Relaxed structures: Mg(0001) on Ti-ended Ti2AlN(0001) (211 MAX structure)

The metal film is strained to fit the substrate, and the learned potential PET-MAD placed it. DFT then relaxed the substrate's upper half and the film's two nearest planes, with the rest of the film rigid.

The substrate's slab alone (26 Al, 26 N and 52 Ti atoms), relaxed in r2SCAN+rVV10:
104
Lattice="-7.4273 -7.7187 0 2.971 -10.2916 0 0 0 32.7467" pbc="T T F"
Al -4.456 -16.295 5.5
Al -2.971 -13.722 5.5
Al -4.456 -11.149 5.5
Al -1.485 -11.149 5.5
Al 1.486 -11.149 5.5
Al -5.942 -8.576 5.5
Al -2.971 -8.576 5.5
Al 0 -8.576 5.5
Al -4.456 -6.003 5.5
Al -1.485 -6.003 5.5
Al 1.486 -6.004 5.5
Al -2.971 -3.431 5.5
Al 0 -3.431 5.5
Ti -4.456 -14.58 7.725
Ti -1.485 -14.58 7.725
Ti -5.942 -12.007 7.725
Ti -2.971 -12.007 7.725
Ti 0 -12.007 7.725
Ti -4.456 -9.434 7.725
Ti -1.485 -9.434 7.725
Ti 1.486 -9.434 7.725
Ti -5.942 -6.861 7.725
Ti -2.971 -6.861 7.725
Ti 0 -6.861 7.725
Ti -1.485 -4.288 7.725
Ti 0 -1.715 7.725
N -2.971 -15.438 8.906
N -4.456 -12.865 8.906
N -1.485 -12.865 8.906
N -5.942 -10.292 8.906
N -2.971 -10.292 8.906
N 0 -10.292 8.906
N -4.456 -7.719 8.906
N -1.485 -7.719 8.906
N 1.486 -7.719 8.906
N -2.971 -5.146 8.906
N 0 -5.146 8.906
N -1.485 -2.573 8.906
N 0 0 8.906
Ti -4.456 -16.295 10.068
Ti -2.971 -13.722 10.068
Ti -4.456 -11.149 10.068
Ti -1.485 -11.149 10.068
Ti 1.485 -11.149 10.068
Ti -5.942 -8.576 10.068
Ti -2.971 -8.576 10.068
Ti 0 -8.576 10.068
Ti -4.456 -6.003 10.068
Ti -1.485 -6.003 10.068
Ti 1.485 -6.003 10.068
Ti -2.971 -3.43 10.068
Ti 0 -3.43 10.068
Al -4.456 -14.58 12.303
Al -1.485 -14.58 12.303
Al -5.942 -12.007 12.303
Al -2.971 -12.007 12.303
Al 0 -12.007 12.303
Al -4.456 -9.434 12.303
Al -1.485 -9.434 12.303
Al 1.485 -9.434 12.303
Al -5.942 -6.861 12.303
Al -2.971 -6.861 12.303
Al 0 -6.861 12.303
Al -1.485 -4.288 12.303
Al 0 -1.715 12.303
Ti -4.458 -16.296 14.547
Ti -2.973 -13.723 14.547
Ti -4.458 -11.151 14.547
Ti -1.487 -11.151 14.547
Ti 1.484 -11.151 14.547
Ti -5.944 -8.578 14.547
Ti -2.973 -8.578 14.547
Ti -0.002 -8.578 14.547
Ti -4.458 -6.005 14.547
Ti -1.487 -6.005 14.547
Ti 1.484 -6.005 14.547
Ti -2.973 -3.432 14.547
Ti -0.002 -3.432 14.547
N -2.973 -15.439 15.709
N -4.459 -12.866 15.709
N -1.488 -12.866 15.709
N -5.944 -10.293 15.709
N -2.973 -10.293 15.709
N -0.002 -10.293 15.709
N -4.459 -7.721 15.709
N -1.488 -7.721 15.709
N 1.483 -7.721 15.709
N -2.973 -5.148 15.709
N -0.002 -5.148 15.709
N -1.488 -2.575 15.709
N -0.002 -0.002 15.709
Ti -4.458 -14.582 16.838
Ti -1.487 -14.582 16.838
Ti -5.944 -12.009 16.838
Ti -2.973 -12.009 16.838
Ti -0.002 -12.009 16.838
Ti -4.458 -9.436 16.838
Ti -1.487 -9.436 16.838
Ti 1.484 -9.436 16.838
Ti -5.944 -6.863 16.838
Ti -2.973 -6.863 16.838
Ti -0.002 -6.863 16.838
Ti -1.487 -4.29 16.838
Ti -0.002 -1.717 16.838

The strained film alone (48 Mg atoms), relaxed in r2SCAN+rVV10:
48
Lattice="-7.4273 -7.7187 0 2.971 -10.2916 0 0 0 32.7467" pbc="T T F"
Mg -4.92 -15.411 18.916
Mg -1.949 -14.554 18.916
Mg -4.178 -12.41 18.916
Mg -1.207 -11.552 18.916
Mg 1.764 -10.694 18.916
Mg -6.406 -10.266 18.916
Mg -3.435 -9.408 18.916
Mg -0.464 -8.55 18.916
Mg -5.663 -7.264 18.916
Mg -2.692 -6.406 18.916
Mg 0.279 -5.549 18.916
Mg -1.949 -3.404 18.916
Mg -4.424 -17.127 21.571
Mg -3.682 -14.125 21.571
Mg -0.711 -13.267 21.571
Mg -5.91 -11.981 21.571
Mg -2.939 -11.123 21.571
Mg 0.032 -10.265 21.571
Mg -5.167 -8.979 21.571
Mg -2.196 -8.121 21.571
Mg 0.775 -7.264 21.571
Mg -4.424 -5.977 21.571
Mg -1.453 -5.12 21.571
Mg -0.711 -2.118 21.571
Mg -4.92 -15.412 24.216
Mg -1.949 -14.554 24.216
Mg -4.177 -12.41 24.216
Mg -1.206 -11.552 24.216
Mg 1.765 -10.695 24.216
Mg -6.405 -10.266 24.216
Mg -3.434 -9.408 24.216
Mg -0.463 -8.551 24.216
Mg -5.662 -7.264 24.216
Mg -2.691 -6.407 24.216
Mg 0.279 -5.549 24.216
Mg -1.949 -3.405 24.216
Mg -4.425 -17.127 26.779
Mg -3.682 -14.125 26.779
Mg -0.711 -13.268 26.779
Mg -5.91 -11.981 26.779
Mg -2.939 -11.124 26.779
Mg 0.032 -10.266 26.779
Mg -5.167 -8.979 26.779
Mg -2.196 -8.122 26.779
Mg 0.775 -7.264 26.779
Mg -4.425 -5.978 26.779
Mg -1.454 -5.12 26.779
Mg -0.711 -2.118 26.779
